Relaxed point defects in LaInAg2 (Fm-3m)

Each is one defect in a periodic cell, named by the atoms that it adds and removes. Nearby atoms may have rearranged, and its site needn't be the most stable one. Unless it was free, the lattice is the bulk crystal's, which may come from another functional.

One In vacancy (Ag24In11La12), relaxed in r2SCAN:
47
Lattice="7.2016 0 7.2016 0 -7.2016 -7.2016 0 0 -21.6048" pbc="T T T"
Ag 1.753 -5.449 -23.358
Ag 1.815 -5.387 -19.805
Ag 5.389 -5.38 -19.792
Ag 1.822 -1.813 -19.792
In 0.002 -7.2 -18.002
La 0 -3.601 -18.004
In 3.602 -3.6 -18.005
Ag 1.81 -5.392 -16.213
Ag 5.402 -5.387 -16.218
Ag 1.815 -1.8 -16.218
Ag 5.389 -1.813 -16.225
La 0.011 -7.19 -14.415
In 3.599 -7.2 -14.405
In 0.002 -3.603 -14.405
La 3.601 -3.601 -14.403
In 7.2 -3.599 -14.401
La 0 0 -14.403
In 3.603 -0.002 -14.401
La 7.19 -0.011 -14.392
Ag 1.813 -5.389 -12.581
Ag 5.387 -5.402 -12.588
Ag 1.8 -1.815 -12.588
Ag 5.392 -1.81 -12.594
In 3.6 -3.602 -10.801
La 3.601 0 -10.802
In 7.2 -0.002 -10.804
Ag 1.817 -5.385 -9.018
Ag 5.38 -5.389 -9.015
Ag 1.813 -1.822 -9.015
Ag 5.387 -1.815 -9.001
In 0 -3.601 -7.202
La 3.597 -3.605 -7.185
Ag 1.755 -5.447 -5.437
Ag 5.447 -5.437 -5.447
Ag 1.765 -1.755 -5.447
Ag 5.449 -1.753 -5.449
La 3.605 -7.185 -3.605
La 0.017 -3.597 -3.605
La 7.185 -3.605 -3.597
In 0 0 -3.601
La 3.597 -0.017 -3.597
Ag 5.437 -5.447 -1.755
Ag 1.755 -1.765 -1.755
Ag 5.447 -1.755 -1.765
La 3.605 -3.597 -0.017
In 3.601 0 0
Ag 5.385 -1.817 1.817
